Relaxed structures from a DFT study of S on As's site at the As core of the 90° Shockley partial in GaAs (F-43m)

They can include metastable forms and reference structures, such as a clean host or a free molecule. Learned potentials proposed many of the starting structures, and made any amorphous part.

The defect in the dipole's cell (As287Ga288S, charge -1), relaxed in r2SCAN:
576
Lattice="19.6274 -19.6999 0.0151 21.968 19.6999 -0.0305 0 0 16.0337" pbc="T T T"
As 20.432 -16.826 0.03
Ga 22.723 -16 0.022
As 15.685 -13.523 0.025
As 22.621 -13.545 0.013
Ga 18.005 -12.706 0.022
As 10.981 -10.255 0.028
As 17.968 -10.246 0.013
Ga 13.313 -9.413 0.005
Ga 20.287 -9.433 0.007
As 20.316 -6.975 0.002
Ga 29.459 -6.233 -0.003
Ga 8.592 -6.119 0.024
Ga 15.699 -6.135 0.001
As 8.499 -3.662 0.025
Ga 3.805 -2.87 0.027
As 18.533 -0.42 -0.007
As 38.116 -0.416 0.038
Ga 1.106 0.415 0.043
As 21.15 2.871 -0.013
As 35.449 2.871 0.031
Ga 23.488 3.698 -0.013
Ga 37.765 3.718 0.01
Ga 16.644 3.758 -0.007
As 30.624 6.054 0.029
As 16.71 6.195 -0.002
As 23.589 6.156 -0.008
Ga 19.004 6.999 -0.008
Ga 25.923 6.963 -0.003
Ga 32.946 6.953 0.011
As 19.018 9.448 0
As 25.95 9.427 -0.001
Ga 14.418 10.227 0.015
Ga 28.278 10.245 0.013
Ga 21.318 10.268 -0.006
As 14.38 12.671 0.05
As 21.273 12.724 -0.001
As 28.246 12.714 0.001
Ga 16.652 13.521 0.017
Ga 23.578 13.541 -0.004
As 23.466 15.997 -0.005
Ga 18.811 16.826 0.015
As 36.172 -3.723 0.051
Ga 31.714 -2.978 0.099
As 3.447 -0.418 0.091
Ga 7.908 0.396 0.065
Ga 35.768 0.418 0.072
Ga 30.617 3.546 0.057
S 31.57 -0.628 0.158
Ga 13.888 0.622 0.266
Ga 11.644 0.611 1.303
Ga 12.174 -6.05 1.948
As 12.236 -3.568 1.855
Ga 24.337 0.409 1.918
As 10.973 2.934 1.895
Ga 8.706 7.014 1.942
As 16.984 -16.807 2.041
Ga 19.288 -15.984 2.035
As 19.172 -13.531 2.024
As 26.048 -13.507 1.989
Ga 14.498 -12.713 2.033
Ga 21.476 -12.717 2.016
As 21.433 -10.264 2.009
As 28.304 -10.255 1.98
As 14.477 -10.239 2.018
Ga 30.614 -9.495 1.99
Ga 9.816 -9.394 2.036
Ga 16.809 -9.418 2.02
Ga 23.733 -9.44 2.004
As 30.589 -7.07 1.989
As 16.84 -6.953 2.021
As 23.751 -6.993 1.999
As 9.825 -6.901 2.023
Ga 26.052 -6.189 1.99
Ga 19.176 -6.145 2.009
As 5.021 -3.675 2.038
As 19.301 -3.686 2.011
As 26.128 -3.748 1.982
Ga 21.639 -2.856 1.991
Ga 28.397 -2.882 1.983
Ga 14.68 -2.806 1.977
As 28.975 -0.534 1.979
As 21.972 -0.409 1.975
Ga 17.5 0.416 2.023
Ga 39.276 0.438 2.008
As 4.24 2.87 2.011
As 17.72 2.874 1.996
As 24.657 2.86 1.975
Ga 27.044 3.646 1.98
Ga 20.025 3.702 1.994
Ga 34.221 3.65 2.039
Ga 6.494 3.753 1.966
Ga 13.215 3.824 1.964
As 27.1 6.121 1.991
As 34.139 6.126 2.015
As 13.271 6.244 1.994
As 20.13 6.159 1.995
Ga 29.454 6.909 2.033
Ga 15.572 6.999 2.001
Ga 22.441 6.986 1.995
As 15.573 9.437 2.012
As 22.471 9.445 1.999
As 29.47 9.407 2.014
Ga 17.863 10.257 2.002
Ga 24.788 10.266 2.001
As 17.818 12.706 2.008
As 24.757 12.729 2.003
Ga 20.105 13.535 2.003
Ga 27.077 13.562 2.008
As 19.991 15.988 2.002
Ga 22.275 16.818 1.997
As 21.96 19.276 2.004
Ga 32.85 -6.21 2.061
As 32.79 -3.755 2.132
Ga 35.032 -2.879 2.062
Ga 7.341 -2.794 2.072
As 15.21 -0.396 2.056
As 34.618 -0.442 2.095
Ga 4.647 0.421 2.079
As 31.871 2.741 2.072
As 7.03 -0.34 2.21
Ga 32.147 0.284 2.274
As 11.754 -0.36 3.633
Ga 27.68 0.333 3.796
Ga 11.188 -2.749 3.916
Ga 9.861 3.802 3.925
As 9.849 6.234 3.938
As 20.441 -16.823 4.039
Ga 22.733 -15.997 4.034
As 15.697 -13.52 4.034
As 22.621 -13.546 4.021
Ga 18.014 -12.704 4.028
Ga 24.911 -12.723 4.009
As 10.98 -10.263 4.036
As 24.863 -10.278 4.004
As 17.976 -10.248 4.02
Ga 27.158 -9.478 3.991
Ga 13.303 -9.384 4.015
Ga 20.293 -9.434 4.014
As 20.322 -6.979 4.009
As 27.151 -7.049 3.992
As 13.319 -6.895 3.989
Ga 29.456 -6.322 3.998
Ga 22.634 -6.152 4.001
Ga 15.676 -6.104 4.023
Ga 8.669 -6.004 4.033
As 29.436 -3.919 3.951
As 22.748 -3.699 3.996
As 36.214 -3.735 4.026
As 15.772 -3.638 4.029
As 8.695 -3.495 4.039
Ga 3.779 -2.881 4.032
Ga 25.062 -2.879 3.979
Ga 18.155 -2.844 4.012
As 3.443 -0.424 4.032
As 25.356 -0.434 3.958
As 38.187 -0.41 4.01
Ga 1.125 0.421 4.02
Ga 14.054 0.399 4.043
Ga 20.869 0.422 4.009
Ga 35.864 0.441 3.979
As 28.178 2.774 3.988
As 14.288 2.873 3.951
As 21.161 2.874 3.992
As 35.464 2.882 4.037
As 7.576 2.997 3.995
Ga 16.583 3.691 3.993
Ga 23.5 3.697 3.977
Ga 37.777 3.726 4.016
As 30.624 6.021 4.042
As 16.681 6.148 4.001
As 23.602 6.161 3.991
Ga 32.944 6.942 4.021
Ga 12.138 7.024 3.995
Ga 18.981 6.97 3.998
Ga 25.936 6.977 3.989
As 19.005 9.425 4.001
As 25.972 9.45 3.998
As 12.126 9.452 3.997
Ga 14.424 10.239 4.011
Ga 21.305 10.254 4.003
Ga 28.306 10.286 4.007
As 14.393 12.679 4.028
As 21.264 12.71 4.006
As 28.305 12.775 4.004
Ga 16.67 13.515 4.012
Ga 23.567 13.531 4.004
As 23.448 15.986 4.003
Ga 18.844 16.828 4.007
As 18.519 -0.401 4.068
Ga 30.62 3.495 4.08
Ga 31.646 -3.036 4.187
Ga 8.068 0.607 4.297
As 31.28 -0.628 4.605
Ga 10.308 0.599 5.33
As 28.917 -0.591 5.689
Ga 28.457 -2.99 5.941
As 10.944 2.922 5.906
Ga 19.284 -15.989 6.047
As 19.172 -13.533 6.036
As 26.046 -13.506 6.027
Ga 14.511 -12.697 6.033
Ga 21.478 -12.717 6.028
As 21.436 -10.261 6.02
As 28.308 -10.261 5.994
As 14.484 -10.23 6.016
Ga 30.608 -9.477 6.019
Ga 9.815 -9.395 6.035
Ga 16.815 -9.419 6.021
Ga 23.737 -9.436 6.006
As 30.601 -7.05 6.02
As 16.849 -6.96 6.012
As 23.758 -6.986 6.005
As 9.823 -6.903 6.036
Ga 26.065 -6.187 5.995
Ga 19.182 -6.148 6.011
Ga 12.169 -6.05 6.013
As 4.994 -3.706 6.027
As 19.306 -3.693 6.004
As 26.146 -3.74 5.986
As 12.222 -3.562 6.009
Ga 21.642 -2.861 5.998
Ga 35.084 -2.923 6.028
Ga 7.3 -2.814 6.023
As 34.86 -0.458 5.984
As 21.98 -0.415 6.004
Ga 24.303 0.433 5.966
Ga 39.31 0.433 6.009
As 4.235 2.875 6.027
As 17.698 2.873 6.003
As 24.637 2.878 5.987
Ga 13.235 3.717 5.965
Ga 20.018 3.692 5.993
Ga 27.008 3.678 5.957
Ga 6.5 3.753 6.025
As 27.088 6.143 5.996
As 13.258 6.167 5.982
As 20.124 6.154 6.001
As 34.16 6.152 6.025
Ga 29.441 6.933 6.015
Ga 8.711 7.002 5.96
Ga 15.552 6.977 6.001
Ga 22.439 6.975 5.995
As 15.564 9.424 6.012
As 22.467 9.435 6.005
As 29.464 9.422 6.012
Ga 17.861 10.238 6.005
Ga 24.784 10.251 6.003
As 17.824 12.685 6.005
As 24.747 12.712 6.006
Ga 20.108 13.532 6.011
Ga 27.064 13.539 6.003
As 19.999 15.987 6.011
Ga 22.284 16.823 6.013
As 22.014 19.287 6.016
As 16.978 -16.814 6.055
Ga 32.893 -6.27 6.069
As 32.863 -3.84 6.121
Ga 14.634 -2.776 6.055
As 6.747 -0.404 6.103
Ga 4.467 0.411 6.072
Ga 17.323 0.426 6.064
As 31.935 2.783 6.13
Ga 34.252 3.687 6.053
As 14.929 -0.326 6.194
Ga 32.593 0.392 6.397
As 10.195 -0.388 7.642
Ga 27.902 0.408 7.818
Ga 10.808 -2.775 7.918
As 25.499 -0.42 7.906
Ga 9.875 3.769 7.926
Ga 22.729 -15.996 8.043
As 15.684 -13.526 8.043
As 22.628 -13.538 8.032
Ga 18.005 -12.706 8.04
Ga 24.909 -12.679 8.018
As 10.979 -10.252 8.045
As 17.969 -10.246 8.031
As 24.878 -10.235 8.013
Ga 13.311 -9.413 8.023
Ga 20.289 -9.43 8.023
Ga 27.182 -9.436 7.997
As 20.32 -6.972 8.019
As 27.197 -6.989 8.001
As 13.349 -6.94 7.996
Ga 29.501 -6.198 8.014
Ga 8.59 -6.118 8.041
Ga 15.697 -6.135 8.019
Ga 22.638 -6.149 8.009
As 36.22 -3.786 8.019
As 8.496 -3.661 8.043
As 15.824 -3.679 8.011
As 22.76 -3.69 8.001
As 29.556 -3.744 7.996
Ga 3.806 -2.874 8.049
Ga 18.182 -2.862 8.011
Ga 25.083 -2.86 7.98
As 18.53 -0.417 8.01
As 38.237 -0.431 8.022
Ga 20.852 0.427 7.987
Ga 35.935 0.387 7.971
As 28.193 2.848 7.955
As 35.455 2.828 8.048
As 7.631 2.876 8.005
As 21.149 2.877 8.001
As 14.363 3.004 8.002
Ga 23.487 3.704 7.99
Ga 37.763 3.716 8.034
Ga 16.643 3.763 8.007
As 30.61 6.092 8.031
As 9.842 6.202 7.958
As 16.708 6.201 8.009
As 23.588 6.161 8.005
Ga 12.139 6.98 7.984
Ga 19.004 7.001 8.007
Ga 25.923 6.964 8.004
Ga 32.942 6.957 8.023
As 12.132 9.409 7.991
As 19.016 9.449 8.015
As 25.948 9.428 8.013
Ga 14.426 10.21 8.026
Ga 28.277 10.242 8.019
Ga 21.317 10.265 8.012
As 21.272 12.72 8.017
As 28.245 12.712 8.014
Ga 16.68 13.474 8.012
Ga 23.578 13.538 8.016
As 23.467 15.993 8.017
Ga 18.844 16.803 8.021
As 20.44 -16.824 8.054
As 3.46 -0.42 8.122
Ga 1.127 0.417 8.083
Ga 7.904 0.395 8.084
Ga 30.597 3.605 8.064
As 14.398 12.646 8.06
Ga 31.866 -3.021 8.187
Ga 13.887 0.622 8.283
As 32.433 -0.639 8.693
Ga 11.644 0.609 9.319
As 34.69 -0.611 9.827
As 12.235 -3.567 9.872
As 28.747 -0.474 9.901
Ga 24.331 0.423 9.928
As 10.974 2.931 9.911
As 19.172 -13.532 10.041
As 26.047 -13.509 10.006
Ga 14.47 -12.743 10.046
Ga 21.477 -12.714 10.033
As 14.464 -10.26 10.034
As 21.437 -10.259 10.025
As 28.302 -10.263 9.997
Ga 30.611 -9.512 10.004
Ga 16.798 -9.431 10.036
Ga 23.739 -9.432 10.019
As 30.596 -7.088 10.004
As 16.835 -6.962 10.036
As 23.762 -6.981 10.012
As 9.824 -6.899 10.04
Ga 26.067 -6.173 10.001
Ga 19.172 -6.149 10.024
Ga 12.173 -6.049 9.965
As 19.299 -3.688 10.024
As 26.154 -3.718 9.99
Ga 35.095 -3.027 10.039
Ga 21.637 -2.855 10.002
Ga 28.46 -2.934 9.993
Ga 14.679 -2.804 9.994
As 21.97 -0.407 9.986
Ga 17.5 0.42 10.041
Ga 39.27 0.431 10.043
As 4.242 2.868 10.031
As 17.721 2.879 10.012
As 24.643 2.87 9.988
Ga 34.153 3.568 10.036
Ga 20.027 3.706 10.012
Ga 27.02 3.656 9.995
Ga 6.495 3.75 9.984
Ga 13.216 3.822 9.981
As 27.094 6.128 10.007
As 34.102 6.072 10.022
As 13.272 6.24 10.01
As 20.129 6.164 10.015
Ga 29.443 6.93 10.045
Ga 8.704 7.007 9.958
Ga 15.574 6.994 10.019
Ga 22.442 6.985 10.014
As 15.575 9.43 10.032
As 22.47 9.445 10.02
As 29.465 9.42 10.029
Ga 17.865 10.25 10.025
Ga 24.789 10.262 10.02
As 17.82 12.698 10.033
As 24.756 12.725 10.024
Ga 20.107 13.527 10.026
Ga 27.076 13.557 10.026
As 19.993 15.98 10.028
Ga 22.275 16.814 10.022
As 21.956 19.272 10.038
As 16.986 -16.815 10.059
Ga 19.29 -15.985 10.056
Ga 9.815 -9.391 10.052
Ga 32.882 -6.315 10.107
As 5.019 -3.679 10.06
Ga 7.339 -2.796 10.092
As 15.21 -0.395 10.073
Ga 4.647 0.419 10.109
As 31.705 2.763 10.119
As 32.851 -3.892 10.204
As 7.03 -0.342 10.233
Ga 30.994 0.389 10.361
As 11.755 -0.36 11.651
Ga 11.188 -2.749 11.933
Ga 27.644 0.382 11.897
Ga 9.861 3.798 11.941
As 15.675 -13.543 12.046
As 22.618 -13.548 12.037
Ga 17.998 -12.719 12.042
Ga 24.909 -12.726 12.025
As 10.98 -10.264 12.049
As 17.967 -10.259 12.035
As 24.86 -10.281 12.02
Ga 27.154 -9.484 12.005
Ga 13.301 -9.387 12.029
Ga 20.286 -9.441 12.028
As 27.144 -7.052 12.007
As 20.319 -6.983 12.022
As 13.319 -6.897 12.004
Ga 29.452 -6.344 12.005
Ga 22.631 -6.154 12.014
Ga 15.675 -6.106 12.038
As 29.436 -3.935 11.981
As 22.745 -3.699 12.003
As 15.772 -3.639 12.044
Ga 25.059 -2.879 11.992
Ga 18.155 -2.843 12.026
As 25.338 -0.427 11.972
As 38.057 -0.427 11.984
Ga 20.876 0.422 12.029
Ga 35.673 0.412 11.99
As 28.151 2.81 12.023
As 14.289 2.874 11.969
As 21.163 2.874 12.011
As 35.413 2.857 12.034
As 7.578 2.994 12.012
Ga 16.584 3.691 12.012
Ga 23.501 3.695 12.007
Ga 37.751 3.698 12.02
As 16.682 6.148 12.022
As 9.848 6.229 11.954
As 23.603 6.159 12.012
Ga 32.94 6.941 12.032
Ga 12.137 7.016 12.012
Ga 18.981 6.973 12.02
Ga 25.939 6.97 12.018
As 12.125 9.441 12.014
As 19.002 9.429 12.029
As 25.972 9.444 12.02
Ga 14.43 10.204 12.046
Ga 21.304 10.254 12.026
Ga 28.304 10.285 12.03
As 21.26 12.711 12.032
As 28.305 12.773 12.024
Ga 16.67 13.496 12.045
Ga 23.564 13.53 12.026
As 23.443 15.985 12.029
Ga 18.831 16.82 12.026
As 20.441 -16.826 12.058
Ga 22.733 -15.999 12.052
Ga 8.67 -6.005 12.051
As 36.21 -3.754 12.075
As 8.696 -3.497 12.056
Ga 3.775 -2.883 12.054
As 3.429 -0.427 12.06
As 18.523 -0.4 12.083
Ga 1.105 0.415 12.056
Ga 14.054 0.4 12.061
Ga 30.57 3.592 12.12
As 30.6 6.082 12.079
As 14.405 12.632 12.085
Ga 31.649 -3.06 12.177
Ga 8.072 0.605 12.315
As 31.108 -0.665 12.614
Ga 10.311 0.599 13.349
As 28.851 -0.631 13.753
As 10.945 2.922 13.924
As 19.16 -13.542 14.05
As 26.044 -13.509 14.043
Ga 14.506 -12.704 14.05
Ga 21.468 -12.726 14.042
As 21.426 -10.27 14.035
As 28.303 -10.266 14.009
As 14.481 -10.235 14.03
Ga 30.604 -9.485 14.032
Ga 16.812 -9.423 14.037
Ga 23.727 -9.447 14.022
As 30.583 -7.06 14.037
As 16.848 -6.963 14.027
As 23.742 -6.998 14.019
Ga 19.181 -6.15 14.026
Ga 26.045 -6.205 14.011
Ga 12.171 -6.051 14.029
As 26.102 -3.76 14.002
As 4.996 -3.707 14.045
As 19.307 -3.695 14.017
As 12.224 -3.563 14.025
Ga 28.404 -3.035 13.964
Ga 21.643 -2.864 14.014
Ga 7.302 -2.815 14.04
As 21.988 -0.418 14.023
Ga 24.315 0.424 14.013
Ga 39.186 0.418 14.027
As 4.236 2.873 14.043
As 17.699 2.871 14.021
As 24.636 2.871 14.019
Ga 13.235 3.717 13.983
Ga 20.02 3.69 14.014
Ga 27.007 3.662 14.027
Ga 6.501 3.752 14.041
As 27.09 6.132 14.03
As 34.152 6.148 14.037
As 13.258 6.166 14.001
As 20.125 6.151 14.02
Ga 8.709 6.998 13.974
Ga 15.554 6.969 14.028
Ga 22.44 6.973 14.017
As 15.567 9.413 14.049
As 22.468 9.433 14.024
As 29.462 9.428 14.043
Ga 17.856 10.247 14.035
Ga 24.786 10.25 14.024
As 24.748 12.71 14.025
Ga 20.098 13.541 14.035
Ga 27.065 13.537 14.022
As 19.979 16 14.042
Ga 22.267 16.828 14.033
As 21.933 19.286 14.028
As 16.959 -16.82 14.061
Ga 19.273 -15.999 14.057
Ga 9.817 -9.397 14.054
As 9.825 -6.905 14.052
Ga 32.869 -6.268 14.091
As 32.823 -3.829 14.142
Ga 35.045 -2.925 14.068
Ga 14.637 -2.776 14.072
As 34.753 -0.466 14.06
As 6.75 -0.405 14.12
Ga 4.47 0.41 14.087
Ga 17.326 0.425 14.081
As 31.913 2.781 14.121
Ga 34.226 3.683 14.066
Ga 29.435 6.943 14.069
As 17.813 12.7 14.051
As 14.931 -0.327 14.211
Ga 32.474 0.367 14.304
As 10.198 -0.388 15.658
Ga 10.81 -2.776 15.934
As 25.516 -0.438 15.946
Ga 9.876 3.772 15.942
Ga 24.902 -12.688 16.034
As 24.865 -10.249 16.029
Ga 27.167 -9.455 16.012
As 27.164 -7.018 16.018
As 13.351 -6.94 16.011
Ga 22.632 -6.154 16.028
As 29.454 -3.804 16.022
As 15.826 -3.68 16.026
As 22.749 -3.697 16.02
Ga 18.186 -2.864 16.028
Ga 25.068 -2.869 16.014
Ga 27.953 0.314 16.011
Ga 20.857 0.421 16.008
As 28.213 2.786 16
As 7.633 2.878 16.021
As 14.363 3.004 16.02
As 9.842 6.206 15.975
Ga 12.139 6.985 16.002
As 12.127 9.416 16.009
